Relaxed point defects in Ca2WO5 (P21/c)

Each is one defect in a periodic cell, named by the atoms that it adds and removes. Nearby atoms may have rearranged, and its site needn't be the most stable one. Unless it was free, the lattice is the bulk crystal's, which may come from another functional.

One interstitial Ca atom (Ca33O80W16, charge +2), loosely relaxed in r2SCAN:
129
Lattice="-3.811 0 -10.4533 7.4351 -10.5699 0.0016 -7.4351 -10.5699 -0.0016" pbc="T T T"
O -5.7 -5.988 -10.446
W -7.52 -5.312 -10.439
O 0.461 -8.931 -9.788
O -6.979 -14.25 -9.733
O 0.414 -14.238 -9.693
O -7.003 -8.944 -9.711
O -4.193 -14.401 -9.259
O -4.162 -9.111 -9.314
O -4.235 -3.855 -9.315
O -4.028 -19.744 -9.246
Ca -1.798 -18.469 -9.094
Ca -1.724 -13.102 -9.137
Ca -1.762 -7.865 -9.111
Ca -1.724 -2.599 -9.088
O -3.632 -16.913 -8.949
O -3.482 -11.611 -8.934
O -3.479 -6.332 -8.934
O -3.497 -1.123 -8.938
O -0.353 -16.646 -8.692
O -7.697 -11.38 -8.721
O -0.274 -11.332 -8.731
O -0.328 -6.039 -8.744
Ca 1.886 -7.778 -8.558
Ca 1.77 -12.762 -8.492
Ca -5.634 -12.6 -8.526
Ca -5.637 -7.522 -8.508
Ca -5.825 -15.609 -8.304
Ca -3.293 -15.408 -7.22
Ca 3.68 -10.189 -7.165
Ca -3.772 -10.107 -7.181
Ca -3.857 -4.84 -7.176
O -1.704 -19.344 -6.955
O -1.565 -13.988 -6.994
O -1.709 -8.713 -6.963
O -1.821 -3.44 -6.939
O 1.525 -14.259 -6.759
O -5.891 -9.011 -6.758
O 1.542 -9.034 -6.767
O -6.205 -14.183 -6.744
Ca -7.647 -10.511 -6.564
Ca -0.232 -10.499 -6.563
Ca -0.095 -15.835 -6.531
O 2.155 -6.467 -6.497
O -5.24 -11.77 -6.402
O 2.18 -11.771 -6.372
O -5.338 -6.478 -6.422
Ca -0.581 -5.274 -6.438
O -2.326 -16.902 -6.011
O -2.44 -11.59 -6.003
O -2.539 -6.324 -5.937
O -2.44 -1.008 -5.943
O -3.746 -13.906 -5.385
W 1.716 -7.887 -5.261
W -1.99 -18.563 -5.21
O -0.061 -17.865 -5.176
W -5.524 -13.239 -5.248
W -1.783 -13.16 -5.237
W 1.924 -13.236 -5.212
O -7.488 -12.498 -5.19
O -0.031 -12.505 -5.222
O -3.773 -8.643 -5.202
O 3.658 -8.601 -5.231
W -2.004 -7.988 -5.192
W -5.713 -7.918 -5.216
O -0.081 -7.254 -5.247
O -3.748 -3.322 -5.16
W -1.814 -2.591 -5.19
O -1.428 -14.83 -4.478
O -1.383 -9.576 -4.464
O -1.357 -4.27 -4.459
O -1.372 -20.134 -4.438
O -5.92 -14.677 -4.079
O 1.381 -14.657 -4.079
O -6.003 -9.38 -4.063
O 1.397 -9.345 -4.12
Ca -3.584 -15.889 -3.984
Ca -3.583 -10.648 -3.89
Ca 3.849 -10.648 -3.897
Ca -3.536 -5.35 -3.865
O -5.333 -12.155 -3.729
O 2.102 -12.139 -3.678
O -5.265 -6.872 -3.714
O 2.154 -6.864 -3.747
O -2.121 -17.672 -3.498
O -2.106 -12.405 -3.501
O -2.052 -7.126 -3.472
O -2.119 -1.843 -3.451
Ca -0.073 -16.297 -3.316
Ca -7.447 -11.005 -3.269
Ca -0.001 -11.024 -3.283
Ca 0.011 -5.723 -3.271
Ca 1.819 -13.654 -1.968
Ca -5.634 -13.635 -1.98
Ca -5.598 -8.39 -1.963
Ca 1.787 -8.396 -1.998
O -3.568 -15.019 -1.823
O -3.527 -9.755 -1.765
O 3.882 -9.772 -1.788
O -3.57 -4.49 -1.726
O -0.292 -9.502 -1.559
O -0.326 -20.067 -1.497
O -0.385 -14.774 -1.543
O -0.335 -4.22 -1.545
Ca -2.091 -18.574 -1.398
Ca -2.088 -13.218 -1.351
Ca -2.048 -8.005 -1.345
Ca -2.093 -2.722 -1.326
O 0.367 -17.286 -1.196
O 0.37 -12.023 -1.164
O 0.357 -6.731 -1.176
O 0.397 -1.447 -1.178
O -4.227 -12.204 -0.785
O 3.184 -12.205 -0.77
O 3.138 -6.922 -0.805
O -4.298 -6.917 -0.734
W 3.625 -5.284 -0.166
W 0.049 -15.845 -0.09
O 1.844 -4.586 -0.052
O -1.913 -16.509 -0.043
O 1.829 -15.174 -0.006
O 5.558 -11.255 -0.011
O -1.869 -11.22 -0.017
W -0.064 -10.577 -0.02
W 3.637 -10.554 -0.041
W 7.362 -10.64 -0.008
W -3.798 -10.543 -0.023
O -5.575 -9.919 -0.032
O 1.86 -9.882 -0.021
W -0.042 -5.289 -0.009

One interstitial Ca atom (Ca33O80W16, charge -2), loosely relaxed in r2SCAN:
129
Lattice="-3.811 0 -10.4533 7.4351 -10.5699 0.0016 -7.4351 -10.5699 -0.0016" pbc="T T T"
W -3.806 -21.109 -10.434
W -3.787 -16.025 -10.395
W -0.107 -15.836 -10.443
O -1.933 -15.212 -10.363
W -0.071 -10.539 -10.424
O -9.383 -9.905 -10.435
O -1.903 -9.821 -10.371
W -3.798 -5.284 -10.412
O -1.933 -4.598 -10.353
O -6.745 -14.195 -10.077
O 0.478 -14.229 -9.683
O -7.008 -8.972 -9.687
O 0.456 -8.934 -9.636
O -4.233 -19.68 -9.301
O -4.111 -3.781 -9.266
O -4.148 -9.05 -9.243
Ca -1.65 -18.488 -9.073
O -4.132 -14.57 -9.124
Ca -1.729 -7.782 -9.08
Ca -1.911 -2.557 -9.129
Ca -1.641 -13.108 -8.985
O -3.615 -11.716 -9.03
O -3.554 -6.342 -8.854
O -3.516 -1.013 -8.86
O -3.444 -17.071 -8.843
O -0.201 -16.701 -8.673
O -7.717 -11.447 -8.724
O -0.201 -11.413 -8.63
O -0.223 -6.012 -8.645
Ca 1.822 -12.727 -8.492
Ca -5.653 -7.464 -8.497
Ca 1.796 -7.437 -8.472
Ca -5.963 -12.861 -8.274
Ca -3.87 -10.197 -7.224
Ca -3.804 -4.812 -7.158
Ca -3.688 -15.471 -7.136
Ca 3.61 -10.08 -7.149
O -1.753 -19.348 -6.966
O -1.75 -8.748 -7.017
O -1.724 -3.409 -6.981
O -1.651 -14.146 -6.918
O 1.555 -14.276 -6.793
O -5.952 -8.997 -6.759
O 1.482 -8.971 -6.78
O -6.004 -14.356 -6.714
Ca -0.11 -15.858 -6.582
Ca -7.707 -10.504 -6.563
Ca -0.235 -10.492 -6.585
Ca -0.325 -5.223 -6.51
O -5.358 -11.784 -6.372
O 2.134 -11.734 -6.368
O -5.283 -6.467 -6.381
O -5.128 -17.056 -6.276
O -2.468 -11.631 -6.124
O -2.312 -16.859 -5.956
O -2.448 -6.293 -5.994
O -2.504 -1.006 -5.933
W -1.897 -13.169 -5.265
O -3.768 -8.609 -5.253
W -1.943 -7.949 -5.267
O -0.069 -7.26 -5.273
W -1.922 -18.525 -5.191
O -0.039 -17.836 -5.172
O -3.797 -13.852 -5.238
W -5.617 -13.263 -5.172
W 1.819 -13.209 -5.229
O -0.059 -12.567 -5.247
O -7.521 -12.533 -5.208
O 3.681 -8.569 -5.172
W -5.654 -7.919 -5.212
W 1.763 -7.944 -5.21
O -3.772 -3.343 -5.2
W -1.904 -2.62 -5.196
O -1.324 -20.138 -4.461
O -1.348 -9.555 -4.541
O -1.407 -4.273 -4.456
O -1.629 -14.703 -4.153
O 1.333 -14.652 -4.092
O -5.956 -9.396 -4.055
O 1.525 -9.429 -4.072
O 1.346 -4.117 -4.056
Ca -3.728 -16.051 -4.015
Ca -3.668 -10.577 -3.895
Ca 3.858 -10.626 -3.863
Ca -3.538 -5.358 -3.878
O 2.17 -12.179 -3.679
O -5.284 -6.859 -3.683
O -5.335 -12.181 -3.632
O -2.073 -12.148 -3.567
O 1.991 -6.887 -3.63
O -2.086 -7.135 -3.484
O -2.101 -17.686 -3.436
O -2.097 -1.827 -3.438
Ca -0.092 -16.262 -3.258
Ca -7.439 -11.037 -3.255
Ca -0.019 -10.963 -3.302
Ca -0.061 -5.784 -3.232
Ca -2.41 -13.734 -2.137
Ca 1.899 -13.65 -1.955
O -3.908 -15.214 -1.943
Ca -5.728 -13.723 -1.919
Ca -5.597 -8.385 -1.949
Ca 1.904 -8.373 -1.941
O -3.63 -9.697 -1.798
O 3.916 -9.749 -1.758
O -3.546 -4.448 -1.756
O -0.254 -9.326 -1.632
O -0.282 -20.072 -1.543
O -0.338 -14.72 -1.465
O -0.367 -4.245 -1.514
Ca -2.05 -18.585 -1.33
Ca -2.147 -7.988 -1.347
Ca -2.054 -2.682 -1.299
O 0.397 -17.319 -1.21
O 0.524 -11.826 -1.244
O 0.513 -6.688 -1.076
O 0.34 -1.472 -1.107
O -4.248 -12.198 -0.832
O -4.242 -6.904 -0.751
O 3.174 -12.188 -0.684
O 3.258 -6.966 -0.709
O -1.829 -11.05 -0.18
Ca -0.816 -13.079 -0.097
W -3.688 -10.608 -0.06
O -1.829 -16.574 -0.028
O 5.586 -11.226 0.001
W 0.056 -10.336 -0.049
O -1.845 -5.982 -0.008
W 3.724 -5.312 -0.023

One interstitial Ca atom (Ca33O80W16, charge -1, atomic moments summing to 2.8 μB), loosely relaxed in r2SCAN:
129
Lattice="-3.811 0 -10.4533 7.4351 -10.5699 0.0016 -7.4351 -10.5699 -0.0016" pbc="T T T"
O -1.936 -15.161 -10.449
W -3.842 -5.308 -10.428
O -1.955 -4.67 -10.314
O -7.021 -8.932 -9.755
O -6.995 -14.242 -9.687
O 0.508 -14.232 -9.739
O 0.47 -8.983 -9.711
O -4.158 -19.68 -9.303
O -4.182 -14.4 -9.347
O -4.226 -9.171 -9.335
Ca -1.685 -8.034 -9.194
Ca -1.776 -18.447 -9.123
Ca -1.717 -13.155 -9.11
O -4.098 -3.937 -9.098
Ca -1.721 -2.449 -9.101
O -3.484 -11.645 -8.954
O -3.471 -16.906 -8.922
O -3.577 -6.5 -8.866
O -3.532 -1.05 -8.926
O -0.331 -16.651 -8.733
O -0.26 -11.383 -8.722
O -7.67 -11.326 -8.716
O -0.107 -6.186 -8.59
Ca 1.815 -12.759 -8.51
Ca -5.608 -12.737 -8.526
Ca -5.689 -7.537 -8.534
Ca 1.823 -7.474 -8.483
Ca -1.941 -5.345 -7.996
Ca -3.746 -15.381 -7.193
Ca -3.769 -10.087 -7.214
Ca 3.634 -10.103 -7.16
O -1.769 -8.732 -7.072
O -1.754 -19.293 -6.969
O -1.762 -14.012 -6.977
Ca -4.333 -4.841 -6.986
O -1.524 -3.456 -7.026
O -5.715 -14.175 -6.808
O 1.272 -14.198 -6.766
O -5.967 -9.039 -6.803
O 1.52 -8.976 -6.755
Ca -0.333 -15.842 -6.552
Ca -7.72 -10.507 -6.554
Ca -0.281 -10.452 -6.596
O -5.553 -6.515 -6.45
O -5.224 -11.677 -6.352
O 2.207 -11.748 -6.388
O -5.212 -17.004 -6.344
Ca 0.248 -5.098 -6.221
O -2.46 -16.865 -5.956
O -2.438 -11.571 -6.003
O -2.584 -6.239 -5.984
O -2.409 -1.016 -6.04
O -3.818 -8.59 -5.261
O -3.795 -3.269 -5.278
W -1.917 -18.5 -5.193
O -0.109 -17.883 -5.167
W -1.919 -13.197 -5.221
W 1.771 -13.152 -5.208
W -5.621 -13.097 -5.207
O -7.446 -12.514 -5.225
O -0.077 -12.455 -5.21
O 3.65 -8.606 -5.187
W -5.62 -8.006 -5.244
W -1.912 -7.875 -5.242
W 1.792 -7.915 -5.2
O -0.033 -7.215 -5.232
W -1.919 -2.641 -5.234
O -3.732 -13.849 -5.139
O -1.318 -14.814 -4.489
O -1.439 -9.504 -4.481
O -1.427 -20.143 -4.45
O -1.382 -4.251 -4.439
O -6.073 -14.664 -4.19
O 1.496 -14.657 -4.083
O -6.068 -9.405 -4.084
O 1.387 -9.346 -4.059
Ca -3.571 -15.914 -3.919
Ca 3.869 -10.659 -3.901
Ca -3.548 -10.614 -3.938
Ca -3.536 -5.333 -3.851
O 2.059 -12.09 -3.657
O -5.307 -6.87 -3.748
O 2.124 -6.843 -3.654
O -5.256 -12.15 -3.625
O -2.126 -17.677 -3.452
O -2.091 -12.366 -3.472
O -2.036 -7.013 -3.414
O -2.08 -1.771 -3.441
Ca 0.024 -16.308 -3.303
Ca -7.51 -11.041 -3.269
Ca -0.062 -10.99 -3.296
Ca -0.057 -5.73 -3.211
Ca 1.808 -13.658 -1.968
Ca -5.593 -8.361 -1.986
Ca 1.845 -8.372 -1.963
Ca -5.618 -13.688 -1.939
O -3.593 -15.005 -1.813
O -3.542 -9.771 -1.786
O 3.902 -9.769 -1.762
O -3.573 -4.449 -1.761
O -0.284 -14.804 -1.573
O -0.302 -9.486 -1.552
O -0.334 -20.075 -1.54
O -0.321 -4.187 -1.478
Ca -2.035 -13.306 -1.384
Ca -2.067 -7.969 -1.389
Ca -2.102 -2.713 -1.403
Ca -2.061 -18.556 -1.343
O 0.425 -17.312 -1.174
O 0.313 -12.033 -1.205
O 0.412 -1.435 -1.153
O 0.415 -6.722 -1.11
O 3.167 -12.22 -0.757
O -4.231 -6.901 -0.804
O -4.283 -12.204 -0.72
O 3.19 -6.936 -0.711
O -1.82 -16.544 -0.056
O -1.858 -11.256 -0.064
W -0.008 -15.866 -0.018
W -3.678 -15.849 -0.048
W 3.696 -15.846 -0.012
O 5.591 -11.278 -0.05
W -3.642 -10.585 -0.045
W 0.07 -10.569 -0.04
W 3.806 -10.62 -0.035
W -7.358 -10.539 -0.02
O -5.553 -9.891 -0.021
O 1.886 -9.938 -0.045
O -1.882 -5.97 -0.011

One interstitial Ca atom (Ca33O80W16, charge +1, atomic moments summing to 0.9 μB), loosely relaxed in r2SCAN:
129
Lattice="-3.811 0 -10.4533 7.4351 -10.5699 0.0016 -7.4351 -10.5699 -0.0016" pbc="T T T"
O -1.933 -15.157 -10.446
O -5.689 -5.969 -10.449
W -3.845 -5.312 -10.432
O -1.951 -4.672 -10.324
O -7.001 -8.93 -9.757
O -7.006 -14.247 -9.674
O 0.521 -14.231 -9.737
O 0.463 -8.976 -9.711
O -4.161 -19.682 -9.299
O -4.182 -14.406 -9.34
O -4.191 -9.169 -9.306
Ca -1.669 -8.017 -9.201
Ca -1.765 -18.45 -9.119
Ca -1.714 -13.151 -9.108
O -4.065 -3.935 -9.087
Ca -1.714 -2.426 -9.148
O -3.469 -16.912 -8.931
O -3.486 -11.651 -8.95
O -3.554 -6.491 -8.854
O -3.526 -1.048 -8.932
O -0.334 -16.645 -8.728
O -0.259 -11.375 -8.718
O -7.684 -11.315 -8.719
O -0.13 -6.18 -8.594
Ca 1.843 -12.757 -8.528
Ca -5.6 -12.742 -8.538
Ca -5.672 -7.546 -8.538
Ca 1.805 -7.469 -8.502
Ca -1.941 -5.273 -8.008
Ca -3.747 -15.394 -7.207
Ca -3.781 -10.112 -7.207
Ca 3.643 -10.107 -7.191
O -1.75 -19.296 -6.955
O -1.758 -14.007 -6.962
O -1.723 -8.673 -6.988
Ca -4.366 -4.874 -7.004
O -1.457 -3.386 -6.965
O -5.718 -14.174 -6.793
O -5.94 -9.044 -6.775
O 1.454 -8.965 -6.753
O 1.289 -14.183 -6.741
Ca -0.341 -15.842 -6.557
Ca -7.713 -10.513 -6.569
Ca -0.277 -10.498 -6.586
O -5.245 -11.685 -6.36
O 2.2 -11.743 -6.385
O -5.585 -6.522 -6.441
O 2.197 -6.458 -6.346
Ca 0.273 -5.137 -6.227
O -2.462 -16.875 -5.952
O -2.421 -11.573 -5.997
O -2.583 -6.25 -5.998
O -2.424 -1.03 -6.042
O -3.778 -8.59 -5.273
O -3.773 -3.303 -5.348
W -1.979 -2.664 -5.253
W -1.868 -18.491 -5.193
W -1.993 -13.224 -5.208
W -5.673 -13.092 -5.212
W 1.689 -13.108 -5.201
O -7.477 -12.496 -5.203
O -0.078 -12.455 -5.178
O 3.647 -8.619 -5.214
W -5.597 -8.009 -5.233
W 1.863 -7.969 -5.209
W -1.864 -7.857 -5.249
O -0.073 -7.222 -5.225
O -0.092 -17.883 -5.14
O -3.755 -13.865 -5.128
O -1.318 -14.811 -4.484
O -1.439 -9.492 -4.478
O -1.402 -4.26 -4.456
O -1.442 -20.155 -4.449
O 1.333 -4.097 -4.204
O 1.548 -14.646 -4.091
O -6.058 -9.396 -4.074
O 1.386 -9.368 -4.06
Ca -3.586 -15.937 -3.906
Ca -3.545 -10.609 -3.922
Ca 3.874 -10.622 -3.895
Ca -3.577 -5.296 -3.859
O -5.274 -6.88 -3.755
O -5.255 -12.164 -3.65
O 2.122 -12.114 -3.678
O 2.063 -6.851 -3.685
O -2.158 -17.701 -3.461
O -2.086 -12.366 -3.473
O -2.111 -7.07 -3.501
O -2.095 -1.829 -3.524
Ca 0.039 -16.284 -3.293
Ca -7.507 -11.023 -3.256
Ca -0.087 -10.979 -3.262
Ca -0.074 -5.719 -3.206
Ca -5.592 -8.358 -1.967
Ca 1.832 -8.369 -1.959
Ca -5.617 -13.687 -1.935
Ca 1.818 -13.661 -1.945
O -3.592 -15.008 -1.814
O -3.54 -9.766 -1.786
O 3.901 -9.772 -1.761
O -3.565 -4.449 -1.762
O -0.27 -14.793 -1.572
O -0.344 -20.071 -1.538
O -0.327 -9.477 -1.53
O -0.324 -4.187 -1.488
Ca -2.026 -13.305 -1.376
Ca -2.09 -7.97 -1.359
Ca -2.097 -2.727 -1.385
Ca -2.065 -18.554 -1.338
O 0.417 -17.302 -1.186
O 0.333 -12.015 -1.208
O 0.407 -1.429 -1.162
O 0.398 -6.723 -1.121
O 3.176 -12.217 -0.753
O -4.218 -6.898 -0.805
O -4.279 -12.2 -0.728
O 3.182 -6.933 -0.714
O -1.828 -16.533 -0.056
W -3.683 -15.841 -0.058
O -1.849 -11.266 -0.054
W -0.012 -15.866 -0.018
W 3.69 -15.843 -0.001
O 5.598 -11.281 -0.048
W -3.609 -10.59 -0.047
W 0.099 -10.559 -0.029
W 3.833 -10.624 -0.034
W -7.33 -10.523 -0.024
O -5.547 -9.879 -0.029
O 1.893 -9.924 -0.045

One interstitial Ca atom (Ca33O80W16, charge +2), loosely relaxed in HSE06:
129
Lattice="-3.811 0 -10.4533 7.4351 -10.5699 0.0016 -7.4351 -10.5699 -0.0016" pbc="T T T"
O -1.982 -15.179 -10.451
W -7.512 -5.316 -10.44
O 0.464 -8.942 -9.787
O -6.981 -14.259 -9.727
O 0.408 -14.25 -9.692
O -7.003 -8.955 -9.711
O -4.156 -9.132 -9.303
O -4.234 -3.878 -9.306
O -4.033 -19.77 -9.238
O -4.19 -14.42 -9.238
Ca -1.792 -18.467 -9.077
Ca -1.72 -13.103 -9.117
Ca -1.752 -7.862 -9.091
Ca -1.716 -2.598 -9.071
O -3.635 -16.918 -8.959
O -3.478 -6.342 -8.952
O -3.493 -1.132 -8.957
O -3.48 -11.621 -8.949
O -0.35 -16.648 -8.703
O -7.693 -11.38 -8.731
O -0.271 -11.332 -8.74
O -0.322 -6.042 -8.748
Ca 1.889 -7.799 -8.553
Ca 1.772 -12.788 -8.493
Ca -5.631 -12.613 -8.536
Ca -5.628 -7.548 -8.507
Ca -5.828 -15.619 -8.309
Ca -3.292 -15.428 -7.213
Ca 3.674 -10.213 -7.164
Ca -3.78 -10.131 -7.179
Ca -3.859 -4.865 -7.176
O -1.574 -13.995 -6.983
O -1.707 -8.714 -6.954
O -1.706 -19.344 -6.946
O -1.822 -3.44 -6.927
O 1.543 -9.036 -6.75
O 1.527 -14.271 -6.745
O -6.199 -14.2 -6.738
O -5.89 -9.02 -6.741
Ca -0.097 -15.834 -6.55
Ca -7.654 -10.507 -6.583
Ca -0.236 -10.495 -6.579
O 2.159 -6.483 -6.505
O -5.247 -11.796 -6.421
O 2.173 -11.794 -6.384
O -5.33 -6.501 -6.431
Ca -0.591 -5.272 -6.439
O -2.314 -16.91 -6.012
O -2.443 -11.603 -6.002
O -2.533 -6.333 -5.94
O -2.442 -1.018 -5.943
O -3.749 -13.911 -5.385
W -5.514 -13.248 -5.257
W 1.701 -7.876 -5.263
O -0.083 -7.249 -5.252
W -2 -18.568 -5.21
O -0.063 -17.862 -5.181
W -1.773 -13.156 -5.239
W 1.938 -13.241 -5.214
O -7.488 -12.5 -5.203
O -0.032 -12.505 -5.228
O -3.773 -8.644 -5.198
O 3.659 -8.595 -5.226
W -2.017 -7.991 -5.195
W -5.726 -7.912 -5.217
O -3.748 -3.323 -5.156
W -1.804 -2.587 -5.192
O -1.445 -14.821 -4.475
O -1.382 -9.566 -4.466
O -1.366 -4.261 -4.46
O -1.371 -20.123 -4.438
O -5.928 -14.656 -4.074
O 1.371 -14.63 -4.07
O -5.996 -9.359 -4.052
O 1.399 -9.316 -4.11
Ca -3.577 -15.888 -3.967
Ca -3.575 -10.653 -3.878
Ca 3.861 -10.652 -3.882
Ca -3.526 -5.356 -3.855
O -5.329 -12.153 -3.754
O 2.155 -6.849 -3.764
O 2.105 -12.13 -3.697
O -5.266 -6.861 -3.729
O -2.118 -17.673 -3.507
O -2.106 -12.409 -3.509
O -2.047 -7.129 -3.483
O -2.113 -1.846 -3.46
Ca -0.074 -16.27 -3.317
Ca -7.436 -10.982 -3.275
Ca 0.008 -10.999 -3.287
Ca 0.009 -5.698 -3.272
Ca -5.639 -13.613 -1.98
Ca 1.817 -13.628 -1.967
Ca -5.6 -8.368 -1.963
Ca 1.784 -8.37 -1.995
O -3.571 -15.022 -1.811
O -3.528 -9.76 -1.757
O 3.879 -9.773 -1.779
O -3.575 -4.494 -1.718
O -0.321 -20.056 -1.481
O -0.389 -14.759 -1.518
O -0.287 -9.492 -1.542
O -0.332 -4.209 -1.529
Ca -2.099 -18.578 -1.407
Ca -2.101 -13.217 -1.362
Ca -2.056 -8.011 -1.362
Ca -2.103 -2.724 -1.343
O 0.372 -17.259 -1.201
O 0.375 -11.997 -1.174
O 0.362 -6.705 -1.188
O 0.402 -1.421 -1.193
O -4.221 -12.194 -0.782
O 3.192 -12.196 -0.769
O 3.145 -6.911 -0.802
O -4.296 -6.909 -0.734
W 3.627 -5.282 -0.159
W 0.054 -15.84 -0.085
O -1.914 -16.499 -0.045
O 5.556 -11.256 -0.016
O -1.87 -11.222 -0.02
W -0.081 -10.581 -0.019
W 7.344 -10.645 -0.009
W -3.814 -10.536 -0.021
W 3.62 -10.548 -0.038
O -5.576 -9.916 -0.023
O 1.859 -9.882 -0.013
O -1.888 -5.988 -0.002
W -0.041 -5.289 -0.008
O 1.847 -4.59 -0.043

One interstitial Ca atom (Ca33O80W16, charge +1, atomic moments summing to 1 μB), loosely relaxed in HSE06:
129
Lattice="-3.811 0 -10.4533 7.4351 -10.5699 0.0016 -7.4351 -10.5699 -0.0016" pbc="T T T"
W -7.482 -5.326 -10.444
O 0.487 -8.971 -9.775
O -6.992 -14.264 -9.714
O 0.39 -14.247 -9.694
O -6.988 -8.956 -9.708
O -4.171 -9.143 -9.304
O -4.264 -3.868 -9.306
O -4.053 -19.778 -9.239
O -4.159 -14.428 -9.215
Ca -1.773 -18.457 -9.072
Ca -1.743 -13.134 -9.129
Ca -1.73 -7.815 -9.074
Ca -1.704 -2.595 -9.087
O -3.481 -11.623 -8.953
O -3.516 -6.346 -8.96
O -3.483 -1.132 -8.957
O -3.583 -16.932 -8.946
O -0.33 -16.655 -8.697
O -7.685 -11.377 -8.733
O -0.284 -11.35 -8.741
Ca -5.628 -12.621 -8.556
O -0.263 -6.116 -8.647
Ca 1.751 -12.794 -8.501
Ca 1.875 -7.784 -8.542
Ca -5.612 -7.527 -8.519
Ca -5.826 -15.621 -8.315
Ca -3.291 -15.448 -7.198
Ca 3.665 -10.211 -7.168
Ca -3.787 -10.135 -7.189
Ca -3.866 -4.867 -7.193
O -1.582 -14 -6.977
O -1.71 -8.726 -6.954
O -1.707 -19.353 -6.943
O -1.826 -3.428 -6.934
O -6.196 -14.198 -6.751
O 1.52 -14.275 -6.75
O -5.887 -9.011 -6.74
O 1.536 -9.031 -6.737
Ca -0.095 -15.842 -6.554
Ca -7.645 -10.504 -6.592
Ca -0.237 -10.499 -6.59
O -5.233 -17.055 -6.482
Ca -0.593 -5.275 -6.454
O -5.27 -11.791 -6.439
O 2.155 -11.797 -6.396
O -5.322 -6.496 -6.424
O -2.275 -16.918 -6.014
O -2.454 -11.604 -6.003
O -2.531 -6.34 -5.952
O -2.463 -1.015 -5.94
O -3.756 -13.913 -5.375
W -5.513 -13.249 -5.267
W 1.7 -7.864 -5.253
O -0.08 -7.243 -5.254
W -2.003 -18.573 -5.204
O -0.054 -17.863 -5.168
W -1.774 -13.154 -5.238
W 1.936 -13.244 -5.219
O -7.497 -12.489 -5.213
O -0.038 -12.5 -5.231
O -3.768 -8.651 -5.2
O 3.663 -8.596 -5.217
W -2.019 -7.995 -5.202
W -5.727 -7.909 -5.214
O -3.756 -3.325 -5.168
W -1.804 -2.579 -5.199
O -1.449 -14.813 -4.465
O -1.37 -9.564 -4.469
O -1.391 -4.257 -4.466
O -1.356 -20.128 -4.442
O -5.98 -14.642 -4.102
O 1.362 -14.631 -4.08
O 1.423 -9.311 -4.092
O -5.979 -9.359 -4.046
Ca -3.583 -15.875 -3.913
Ca -3.572 -10.649 -3.874
Ca 3.856 -10.65 -3.872
Ca -3.527 -5.352 -3.859
O -5.324 -12.151 -3.765
O 2.141 -6.838 -3.751
O 2.105 -12.136 -3.704
O -5.253 -6.861 -3.73
O -2.113 -17.683 -3.502
O -2.104 -12.397 -3.513
O -2.053 -7.132 -3.49
O -2.118 -1.842 -3.464
Ca -0.076 -16.265 -3.306
Ca -7.426 -10.984 -3.273
Ca 0.019 -10.994 -3.283
Ca -0.02 -5.692 -3.269
Ca -5.626 -13.631 -1.988
Ca 1.815 -13.645 -1.961
Ca -5.592 -8.365 -1.958
Ca 1.777 -8.346 -1.974
O -3.642 -14.952 -1.872
O -3.523 -9.751 -1.758
O 3.876 -9.772 -1.772
O -3.586 -4.495 -1.729
O -0.317 -20.059 -1.48
O -0.361 -14.748 -1.508
O -0.289 -9.487 -1.541
O -0.387 -4.206 -1.547
Ca -2.103 -18.579 -1.389
Ca -2.154 -13.276 -1.389
Ca -2.047 -7.991 -1.351
Ca -2.124 -2.727 -1.348
O 0.401 -17.262 -1.216
O 0.41 -11.98 -1.177
O 0.334 -6.69 -1.199
O 0.409 -1.417 -1.195
O -4.234 -12.179 -0.779
O 3.193 -12.195 -0.778
O 3.162 -6.933 -0.776
O -4.288 -6.918 -0.731
W 3.657 -5.297 -0.15
W 0.059 -15.861 -0.079
O -1.848 -16.514 -0.035
O 1.839 -15.191 -0.001
O 5.554 -11.272 -0.014
O -1.871 -11.24 -0.038
W 7.325 -10.653 -0.008
W -0.099 -10.589 -0.023
W -3.822 -10.527 -0.023
W 3.595 -10.546 -0.031
O -5.574 -9.901 -0.014
O 1.856 -9.866 -0.001
O -1.892 -5.978 -0.011
W 0.028 -5.24 -0.02
O 1.807 -4.559 -0.049
